Relaxed structures: Fd-3m La2Sn2O7(100) on I-4 Cu2ZnSnS4(001)

1 cell of La2Sn2O7(100) on 2 of Cu2ZnSnS4(001), with [01-1] along [110]; the film is strained by +0.8% and +0.8% in the plane and −0.6% along its normal. The learned potential PET-MAD placed the film on the substrate, for up to three pairs of terminations. DFT then relaxed up to 6 Å on each side of the interface, with the rest of the substrate held and the rest of the film rigid, and the same atoms of each slab alone.

The interface (20 Cu, 14 La, 49 O, 40 S, 24 Sn and 10 Zn atoms), relaxed in r2SCAN+rVV10:
157
Lattice="5.3958 5.3958 0 -5.3958 5.3958 0 0 0 60.48" pbc="T T F"
Sn -2.011 4.812 7.643
Cu -0.123 2.827 8.562
S 1.45 4.235 8.761
S 3.944 6.588 8.762
S -1.204 6.821 8.844
S -4.053 4.078 8.863
Zn 2.673 2.724 9.933
Cu 0.039 0.102 10.034
Zn 2.616 7.963 10.018
Cu -0.026 5.345 10.095
S -1.45 4.073 11.449
S 4.023 4.155 11.379
S -3.949 6.685 11.433
S 1.371 6.588 11.468
Sn 0.007 2.693 12.775
Cu -2.689 5.389 12.817
Cu 2.738 5.356 12.811
Sn -0.009 8.102 12.759
S -3.968 4.091 14.209
S 1.427 4.091 14.209
S -1.427 6.701 14.209
S 3.968 6.701 14.209
Zn 0 0 15.509
Cu -2.698 2.698 15.509
Cu 2.698 2.698 15.509
Zn 0 5.396 15.509
S 1.305 1.427 16.809
S -1.305 3.968 16.809
S 1.305 6.823 16.809
S -1.305 9.364 16.809
Cu 0 2.698 18.201
Sn -2.698 5.396 18.201
Sn 2.698 5.396 18.201
Cu 0 8.094 18.201
S -1.27 1.393 19.593
S 1.27 4.003 19.593
S -1.27 6.789 19.593
S 1.27 9.399 19.593
Cu 0 0 20.893
Zn -2.698 2.698 20.893
Zn 2.698 2.698 20.893
Cu 0 5.396 20.893
S -1.393 4.125 22.193
S 4.003 4.125 22.193
S -4.003 6.666 22.193
S 1.393 6.666 22.193
Sn 0 2.698 23.586
Cu -2.698 5.396 23.586
Cu 2.698 5.396 23.586
Sn 0 8.094 23.586
S -3.968 4.091 24.978
S 1.427 4.091 24.978
S -1.427 6.701 24.978
S 3.968 6.701 24.978
Zn 0 0 26.278
Cu -2.698 2.698 26.278
Cu 2.698 2.698 26.278
Zn 0 5.396 26.278
S 1.305 1.427 27.578
S -1.305 3.968 27.578
S 1.305 6.823 27.578
S -1.305 9.364 27.578
Cu -0.012 8.075 28.933
Cu 0.051 2.752 28.974
Sn -2.682 5.416 28.996
Sn 2.692 5.395 28.976
S -1.271 1.426 30.304
S 1.217 9.407 30.291
S 1.31 4.012 30.431
S -1.181 6.783 30.382
Cu 0.056 0.091 31.584
Zn 2.631 8.08 31.562
Zn -2.582 8.097 31.704
Cu -0.141 5.26 31.781
S -3.953 6.745 32.851
S -1.54 3.918 33.012
S 1.227 6.731 32.955
S 4.176 4.362 33.104
Cu -2.963 5.183 34.122
Sn 3.15 6.294 34.669
Sn 0.516 8.714 34.71
La 0.807 3.386 34.754
O -0.716 1.633 35.718
O 1.95 7.605 35.681
O -4.064 4.868 35.786
O -0.572 4.688 35.949
O 2.429 4.862 35.863
O -0.797 8.047 36.001
O 1.814 2.261 36.549
La -2.13 3.639 37.243
Sn 0.548 0.834 37.252
Sn 3.245 3.517 37.308
La 0.44 6.222 37.287
O 4.592 4.899 38.046
O -0.354 2.199 38.524
O -3.485 5.369 38.52
O 1.894 4.419 38.572
O -1.3 7.58 38.604
O 1.893 7.605 38.565
O -0.819 4.896 39.068
Sn 0.533 3.538 39.902
Sn -2.172 6.235 39.928
La 3.218 6.258 39.908
La 0.556 8.91 39.939
O 1.878 2.19 40.74
O -0.815 2.675 41.218
O -3.033 4.88 41.21
O 1.394 4.894 41.209
O 4.577 4.885 41.215
O -0.826 7.1 41.218
O 1.877 7.584 41.689
La 0.528 0.841 42.543
Sn -2.17 3.537 42.544
La 3.228 3.537 42.544
Sn 0.529 6.236 42.544
O -0.819 4.885 43.399
O -1.304 2.195 43.878
O 1.878 2.188 43.873
O -3.524 4.401 43.87
O 1.883 5.371 43.871
O -0.335 7.576 43.879
O 4.577 4.888 44.347
La 0.528 3.537 45.202
La -2.169 6.234 45.203
Sn 3.226 6.236 45.204
Sn 0.528 8.934 45.203
O 1.878 7.586 46.059
O -0.826 1.705 46.537
O -4.002 4.894 46.528
O -0.818 4.885 46.534
O 2.363 4.88 46.529
O -0.815 8.07 46.537
O 1.877 2.188 47.008
Sn 0.516 0.828 47.888
La -2.198 3.512 47.921
Sn 3.247 3.556 47.862
La 0.557 6.264 47.893
O 4.578 4.888 48.754
O -0.369 2.223 49.139
O 1.865 4.44 49.11
O -3.483 5.335 49.138
O -1.266 7.569 49.109
O 1.864 7.574 49.303
O -0.807 4.9 49.633
Sn 0.542 3.556 50.421
Sn -2.151 6.248 50.422
La 3.182 6.149 50.763
La 0.437 8.892 50.76
O 1.828 2.139 51.052
O -0.714 2.712 51.848
O 1.531 4.682 51.81
O -1.021 7.241 51.807
O -2.989 4.997 51.857
O 4.325 4.636 52.076
O 1.878 7.586 52.321
La 2.854 3.161 52.849
Sn -2.189 3.516 52.853

The strained slab of Fd-3m La2Sn2O7(100) alone (14 La, 49 O and 14 Sn atoms), relaxed in r2SCAN+rVV10:
77
Lattice="5.3958 5.3958 0 -5.3958 5.3958 0 0 0 32" pbc="T T F"
La 0.884 3.235 6.994
O -4.057 5.43 7.597
O -1.312 8.174 7.596
Sn 0.278 9.236 7.621
O -0.551 4.67 7.834
O 1.631 7.883 7.867
O -0.68 1.912 8.086
O 2.207 4.798 8.086
O 1.832 2.287 8.845
La -2.022 3.507 9.192
La 0.613 6.139 9.192
Sn 0.551 0.946 9.405
Sn 3.174 3.566 9.405
O -0.411 9.926 9.596
O -3.513 5.386 10.66
O -1.268 7.629 10.66
O 1.917 7.598 10.674
O -0.374 2.095 10.809
O 2.026 4.493 10.808
O -0.77 4.888 11.131
Sn 0.553 3.567 12.026
Sn -2.136 6.253 11.981
La 0.579 8.934 11.961
La 3.161 6.356 12.127
O 1.895 2.224 12.859
O -0.798 2.709 13.336
O -3.016 4.914 13.329
O 1.411 4.928 13.328
O 4.595 4.919 13.333
O -0.809 7.135 13.336
O 1.895 7.618 13.808
La 0.545 0.875 14.662
Sn -2.153 3.571 14.663
La 3.245 3.571 14.662
Sn 0.546 6.27 14.663
O -0.801 4.919 15.517
O -1.287 2.229 15.996
O 1.895 2.222 15.992
O -3.507 4.436 15.988
O 1.901 5.405 15.989
O -0.318 7.611 15.998
O 4.594 4.922 16.465
La 0.546 3.571 17.321
La -2.152 6.268 17.322
Sn 3.243 6.27 17.322
Sn 0.545 8.968 17.322
O 1.895 7.62 18.178
O -3.985 4.928 18.647
O 2.38 4.914 18.648
O -0.809 1.739 18.656
O -0.801 4.919 18.652
O -0.798 8.105 18.655
O 1.895 2.222 19.127
Sn 0.533 0.862 20.006
La -2.181 3.546 20.04
Sn 3.264 3.591 19.981
La 0.574 6.298 20.012
O 4.595 4.922 20.872
O 1.882 4.474 21.229
O -1.249 7.603 21.227
O -0.352 2.257 21.258
O -3.466 5.37 21.256
O 1.881 7.608 21.421
O -0.789 4.934 21.752
Sn 0.559 3.59 22.539
Sn -2.134 6.282 22.54
La 3.199 6.183 22.881
La 0.454 8.927 22.878
O 1.845 2.173 23.17
O 1.548 4.716 23.929
O -1.004 7.275 23.925
O -0.697 2.746 23.967
O -2.972 5.031 23.975
O 4.342 4.67 24.195
O 1.895 7.62 24.439
La 2.871 3.195 24.968
Sn -2.172 3.55 24.971

The interface (20 Cu, 14 La, 49 O, 40 S, 24 Sn and 10 Zn atoms), relaxed in r2SCAN+rVV10:
157
Lattice="5.3958 5.3958 0 -5.3958 5.3958 0 0 0 60.48" pbc="T T F"
Sn -2.011 4.812 6.878
Cu -0.123 2.827 7.797
S 1.45 4.235 7.996
S 3.944 6.588 7.997
S -4.053 4.078 8.098
S -1.204 6.821 8.079
Zn 2.673 2.724 9.169
Cu 0.039 0.102 9.269
Cu -0.026 5.345 9.33
Zn 2.616 7.963 9.253
S 4.023 4.155 10.614
S -1.45 4.073 10.684
S 1.371 6.588 10.703
S -3.949 6.685 10.668
Sn 0.007 2.693 12.01
Cu 2.738 5.356 12.046
Sn -0.009 8.102 11.994
Cu -2.689 5.389 12.052
S -3.968 4.091 13.444
S 1.427 4.091 13.444
S -1.427 6.701 13.444
S 3.968 6.701 13.444
Zn 0 0 14.744
Cu -2.698 2.698 14.744
Cu 2.698 2.698 14.744
Zn 0 5.396 14.744
S 1.305 1.427 16.044
S -1.305 3.968 16.044
S 1.305 6.823 16.044
S -1.305 9.364 16.044
Cu 0 2.698 17.436
Sn -2.698 5.396 17.436
Sn 2.698 5.396 17.436
Cu 0 8.094 17.436
S -1.27 1.393 18.829
S 1.27 4.003 18.829
S -1.27 6.789 18.829
S 1.27 9.399 18.829
Cu 0 0 20.128
Zn -2.698 2.698 20.128
Zn 2.698 2.698 20.128
Cu 0 5.396 20.128
S -1.393 4.125 21.428
S 4.003 4.125 21.428
S -4.003 6.666 21.428
S 1.393 6.666 21.428
Sn 0 2.698 22.821
Cu -2.698 5.396 22.821
Cu 2.698 5.396 22.821
Sn 0 8.094 22.821
S -3.968 4.091 24.213
S 1.427 4.091 24.213
S -1.427 6.701 24.213
S 3.968 6.701 24.213
Zn 0 0 25.513
Cu -2.698 2.698 25.513
Cu 2.698 2.698 25.513
Zn 0 5.396 25.513
S 1.305 1.427 26.813
S -1.305 3.968 26.813
S 1.305 6.823 26.813
S -1.305 9.364 26.813
Cu 0.026 2.718 28.154
Sn -2.706 5.399 28.209
Sn 2.698 5.385 28.235
Cu -0.017 8.083 28.206
S -1.171 1.385 29.532
S 1.218 3.979 29.597
S -1.301 6.807 29.629
S 1.233 9.416 29.601
Zn -2.611 2.73 30.762
Zn 2.57 2.627 30.929
Cu -0.01 5.442 30.932
Cu 5.365 5.38 30.973
S 1.706 6.573 31.974
S -1.556 4.221 32.183
S -1.363 9.332 32.18
S 1.243 1.271 32.428
Cu -2.345 5.887 33.509
Sn 0.065 3.109 33.686
Sn 2.638 4.979 33.973
O 0.542 5.067 33.997
La 0.358 7.841 34.061
O 1.848 3.226 34.867
O -1.288 6.557 35.092
O 4.329 4.422 35.184
O 2.137 6.434 35.329
O -0.91 2.95 35.444
O 1.465 9.053 35.891
La 0.09 5.019 36.425
La -2.471 7.699 36.645
Sn 2.918 7.739 36.643
Sn 0.104 10.324 36.734
O 4.231 6.347 37.552
O -3.872 5.911 37.824
O -1.67 3.694 37.94
O 1.455 3.729 37.892
O 1.521 6.886 37.949
O -0.772 9.014 37.969
O -1.174 6.332 38.431
La 0.144 2.371 39.241
La 2.786 5.049 39.25
Sn -2.536 5.022 39.264
Sn 0.152 7.689 39.275
O 1.501 9.065 40.11
O -1.189 4.154 40.58
O -3.41 6.361 40.588
O 1.016 6.372 40.587
O 4.201 6.369 40.584
O -1.203 8.581 40.579
O 1.502 3.669 41.059
Sn 0.154 5.017 41.914
Sn -2.545 7.716 41.914
La 2.849 7.716 41.913
La 0.153 10.415 41.914
O -1.194 6.369 42.768
O -0.711 3.664 43.239
O 1.496 5.883 43.248
O -3.886 6.852 43.249
O -1.68 9.071 43.24
O 1.503 9.065 43.243
O 4.198 6.368 43.716
Sn 0.152 2.32 44.573
La -2.543 5.018 44.573
Sn 2.851 5.017 44.573
La 0.154 7.716 44.572
O 1.501 3.669 45.429
O -1.203 3.185 45.898
O -4.38 6.372 45.906
O -1.195 6.369 45.903
O 1.986 6.361 45.907
O -1.189 9.55 45.899
O 1.502 9.065 46.378
La 0.183 4.972 47.223
Sn 2.883 7.707 47.208
Sn 0.147 10.439 47.211
La -2.64 7.693 47.28
O 4.207 6.371 48.053
O -3.741 5.764 48.366
O -1.596 3.652 48.471
O -0.791 9.169 48.649
O 1.518 3.732 48.662
O 1.587 6.834 48.714
O -1.132 6.46 48.959
Sn -2.456 4.993 49.738
Sn 0.158 7.811 49.766
La 3.013 5.166 49.942
La 0.03 2.682 50.291
O 1.53 9.056 50.558
O -3.408 6.375 50.919
O -1.117 4.418 51.082
O 4.617 6.038 51.387
O 1.977 3.74 51.564
O -0.64 8.057 51.671
Sn -2.484 7.546 52.239
La -4.607 4.921 52.409
O -3.296 6.466 53.62

The strained slab of Fd-3m La2Sn2O7(100) alone (14 La, 49 O and 14 Sn atoms), relaxed in r2SCAN+rVV10:
77
Lattice="5.3958 5.3958 0 -5.3958 5.3958 0 0 0 34.56" pbc="T T F"
O 2.101 6.251 6.895
La 0.766 7.807 8.106
Sn 2.906 5.184 8.282
O -0.653 10.073 8.858
O 1.975 3.599 8.96
O -0.812 6.676 9.135
O -1.127 2.898 9.443
O 1.978 6.344 9.599
O 1.505 9.057 9.963
La 0.023 4.649 10.226
La -2.406 7.57 10.586
Sn 2.923 7.73 10.784
Sn 0.145 10.309 10.761
O 4.25 6.261 11.565
O -3.824 5.887 11.815
O 1.505 3.602 11.86
O -0.797 8.954 11.882
O -1.614 3.682 12.045
O 1.64 6.956 12.153
O -1.203 6.355 12.47
La 0.169 2.355 13.298
Sn -2.522 5.017 13.316
La 2.748 5.03 13.251
Sn 0.134 7.68 13.312
O 1.489 9.057 14.145
O -1.201 4.146 14.615
O -3.421 6.353 14.623
O 1.004 6.364 14.623
O 4.189 6.361 14.62
O -1.215 8.572 14.614
O 1.49 3.66 15.095
Sn 0.142 5.009 15.949
Sn -2.557 7.708 15.95
La 2.838 7.707 15.948
La 0.142 10.406 15.949
O -1.206 6.36 16.804
O -0.723 3.655 17.275
O 1.484 5.875 17.283
O -3.897 6.844 17.284
O -1.692 9.062 17.276
O 1.491 9.056 17.279
O 4.187 6.36 17.752
Sn 0.141 2.311 18.608
La -2.555 5.01 18.609
Sn 2.839 5.009 18.609
La 0.142 7.707 18.608
O 1.489 3.661 19.465
O -1.215 3.177 19.934
O -4.392 6.364 19.942
O -1.206 6.361 19.939
O 1.974 6.353 19.942
O -1.201 9.542 19.934
O 1.49 9.056 20.414
Sn 2.871 7.699 21.244
Sn 0.135 10.43 21.246
La 0.171 4.963 21.258
La -2.651 7.684 21.315
O 4.195 6.363 22.089
O -3.752 5.756 22.402
O -1.608 3.643 22.507
O 1.506 3.723 22.698
O 1.575 6.826 22.75
O -0.802 9.161 22.684
O -1.143 6.451 22.994
Sn -2.468 4.985 23.774
Sn 0.146 7.803 23.802
La 3.001 5.158 23.977
La 0.018 2.674 24.326
O 1.518 9.048 24.594
O -3.42 6.367 24.954
O -1.129 4.41 25.118
O 4.606 6.03 25.422
O 1.965 3.732 25.599
O -0.652 8.049 25.706
Sn -2.496 7.538 26.274
La -4.619 4.913 26.445
O -3.308 6.458 27.656

The interface (20 Cu, 14 La, 49 O, 40 S, 24 Sn and 10 Zn atoms), relaxed in r2SCAN+rVV10:
157
Lattice="5.3958 5.3958 0 -5.3958 5.3958 0 0 0 60.48" pbc="T T F"
Cu 2.668 2.717 7.614
Zn 0.033 10.752 7.787
S -1.291 3.991 8.174
S 1.276 6.786 8.17
S 1.306 1.464 8.57
S -1.312 9.31 8.565
Cu -0.228 2.874 9.787
Sn -2.445 5.202 9.761
Sn 2.458 5.595 9.752
Cu 0.237 7.917 9.784
S -1.304 1.371 11.158
S 1.247 4.002 11.155
S -1.238 6.794 11.161
S 1.303 9.428 11.154
Zn 2.698 2.699 12.435
Cu 5.391 5.397 12.447
Zn -2.701 2.701 12.464
Cu 0.001 5.392 12.478
S -1.393 4.125 13.755
S 4.003 4.125 13.755
S -4.003 6.666 13.755
S 1.393 6.666 13.755
Sn 0 2.698 15.147
Cu -2.698 5.396 15.147
Cu 2.698 5.396 15.147
Sn 0 8.094 15.147
S -3.968 4.091 16.539
S 1.427 4.091 16.539
S -1.427 6.701 16.539
S 3.968 6.701 16.539
Zn 0 0 17.839
Cu -2.698 2.698 17.839
Cu 2.698 2.698 17.839
Zn 0 5.396 17.839
S 1.305 1.427 19.139
S -1.305 3.968 19.139
S 1.305 6.823 19.139
S -1.305 9.364 19.139
Cu 0 2.698 20.531
Sn -2.698 5.396 20.531
Sn 2.698 5.396 20.531
Cu 0 8.094 20.531
S -1.27 1.393 21.924
S 1.27 4.003 21.924
S -1.27 6.789 21.924
S 1.27 9.399 21.924
Cu 0 0 23.224
Zn -2.698 2.698 23.224
Zn 2.698 2.698 23.224
Cu 0 5.396 23.224
S -1.393 4.125 24.523
S 4.003 4.125 24.523
S -4.003 6.666 24.523
S 1.393 6.666 24.523
Sn 0 2.698 25.916
Cu -2.698 5.396 25.916
Cu 2.698 5.396 25.916
Sn 0 8.094 25.916
S -3.968 4.091 27.308
S 1.427 4.091 27.308
S -1.427 6.701 27.308
S 3.968 6.701 27.308
Cu -2.683 2.715 28.618
Cu 2.684 2.684 28.618
Zn -5.389 5.393 28.608
Zn -0.022 5.378 28.623
S 1.27 1.445 29.908
S -1.344 4.008 29.947
S 1.341 6.776 29.878
S -1.239 9.295 29.875
Cu 0.068 2.834 31.343
Sn 2.924 5.496 31.258
Cu -0.038 7.901 31.334
Sn -2.931 5.271 31.365
S 1.587 3.975 32.647
Cu 0.076 5.495 32.573
S -1.237 1.509 32.686
S -1.564 6.859 32.688
S 1.291 9.136 32.754
La 4.601 4.749 34.846
Sn -0.469 5.098 34.981
Zn 2.273 7.829 35.003
O -1.793 3.747 35.469
O 0.58 0.728 35.877
O 3.019 6.303 35.854
O 0.746 8.565 35.869
O 0.913 4.243 36.036
O -1.313 6.468 36.051
O 3.628 3.784 36.704
La -0.387 2.335 37.216
La -3.216 5.162 37.225
Sn 2.245 5.1 37.379
Sn -0.453 7.796 37.389
O 0.903 6.452 38.175
O -1.806 3.74 38.51
O 1.354 3.733 38.632
O 3.607 6.007 38.625
O -1.814 6.902 38.64
O 0.458 9.155 38.631
O 0.9 1.052 39.065
La -0.477 5.069 39.943
La 2.271 7.818 39.944
Sn 2.241 2.393 39.958
Sn 4.95 5.105 39.95
O 3.595 3.749 40.788
O 0.903 3.264 41.266
O -2.286 6.439 41.258
O 0.895 6.445 41.263
O 4.079 6.453 41.257
O 0.892 9.63 41.266
O -1.8 3.748 41.738
Sn -0.452 2.399 42.593
Sn -3.149 5.096 42.592
La 2.245 5.097 42.592
La -0.451 7.796 42.591
O 0.896 1.049 43.447
O 0.412 3.74 43.927
O 3.595 3.747 43.922
O -1.795 5.961 43.918
O 3.589 6.93 43.919
O 1.382 9.15 43.926
O 0.896 6.447 44.395
La 2.246 2.398 45.252
Sn -0.451 5.097 45.251
La 4.944 5.096 45.25
Sn 2.247 7.795 45.252
O -1.801 3.749 46.108
O 0.895 1.049 46.582
O 0.892 4.234 46.585
O 3.11 6.439 46.577
O -1.317 6.453 46.577
O 0.903 8.66 46.585
O 3.595 3.748 47.057
La -0.48 2.428 47.941
Sn 2.226 5.116 47.91
Sn -0.439 7.783 47.936
La -3.121 5.071 47.969
O 0.895 6.447 48.802
O 1.343 3.732 49.157
O 3.608 5.999 49.158
O -1.836 6.895 49.186
O 0.447 9.178 49.188
O -1.787 3.737 49.351
O 0.884 1.063 49.681
Sn 2.228 2.412 50.47
Sn 4.931 5.115 50.469
La -0.36 5.056 50.808
La 2.291 7.708 50.811
O 3.645 3.698 51.1
O 1.098 3.404 51.855
O 3.942 6.241 51.858
O -2.329 6.556 51.905
O 0.791 9.667 51.896
O 1.148 6.195 52.124
O -1.801 3.749 52.369
La 2.619 4.72 52.897
Sn -3.129 5.075 52.901
